Relaxed point defects in MnSc3Zr4N8 (C222)

Each is one defect in a periodic cell, named by the atoms that it adds and removes. Nearby atoms may have rearranged, and its site needn't be the most stable one. Unless it was free, the lattice is the bulk crystal's, which may come from another functional.

One interstitial H atom (HMn4N32Sc12Zr16), relaxed in r2SCAN with the lattice free:
65
Lattice="0.0052 0.0004 -12.8282 -4.5511 -3.2052 -19.2403 -18.2167 -0.0033 -38.4771" pbc="T T T"
Zr -20.49 -1.614 -59.314
Sc -20.476 -1.613 -56.132
N -18.2 -1.621 -56.1
Sc -18.214 -3.204 -54.521
N -15.904 -3.201 -54.531
N -18.215 -1.631 -52.941
Zr -18.214 -3.201 -51.311
Mn -18.198 -0.016 -51.308
H -14.779 -3.202 -49.724
Zr -15.889 -1.654 -49.712
N -18.201 -1.637 -49.688
Zr -13.688 -3.203 -48.159
Zr -18.2 -0.015 -48.107
N -18.228 -1.624 -46.522
Sc -15.938 -1.609 -46.492
N -15.968 -3.199 -44.896
N -11.341 -3.206 -44.912
N -15.888 -0.007 -44.898
Zr -15.94 -1.597 -43.306
N -13.658 -1.58 -43.274
N -11.387 -3.204 -41.703
N -15.943 -0.008 -41.689
Sc -15.943 -1.605 -40.081
N -13.661 -1.594 -40.102
Zr -11.371 -1.589 -40.082
Mn -13.609 -3.204 -38.536
N -15.894 -0.011 -38.49
Zr -13.658 -0.005 -38.465
Sc -11.378 -1.6 -36.89
N -9.094 -1.628 -36.862
N -13.562 -1.473 -36.861
N -15.949 -0.01 -35.291
N -13.658 -1.586 -33.71
Zr -11.389 -1.614 -33.67
N -9.106 -1.628 -33.708
N -11.498 -0.014 -32.17
N -9.031 -1.731 -30.454
Sc -11.358 -1.585 -30.483
Zr -6.825 -1.622 -30.487
Sc -13.653 -0.005 -28.856
N -11.471 -0.006 -28.74
N -9.107 -1.636 -27.289
Sc -6.832 -1.607 -27.268
Mn -9.099 -0.003 -25.667
Zr -6.813 -1.608 -24.075
N -4.537 -1.591 -24.039
Zr -4.558 -3.203 -22.459
Zr -9.097 -0.005 -22.455
Sc -4.55 -0.009 -22.454
N -4.546 -1.581 -20.875
Sc -6.824 -1.617 -20.841
N -6.778 -0.009 -19.244
Zr -4.544 -0.004 -19.249
N -4.551 -1.581 -17.625
N -6.846 -0.006 -16.041
Sc -4.533 -0.006 -16.045
N -2.277 -0.004 -16.043
N -4.551 -1.588 -14.471
Zr -2.271 -1.593 -14.427
Zr -4.552 -0.016 -12.83
N -2.304 -0.011 -12.841
Sc -2.282 -1.606 -11.24
N -2.249 -0.011 -9.627
N -2.324 -0.003 -6.42
Mn 0.002 0 -6.435
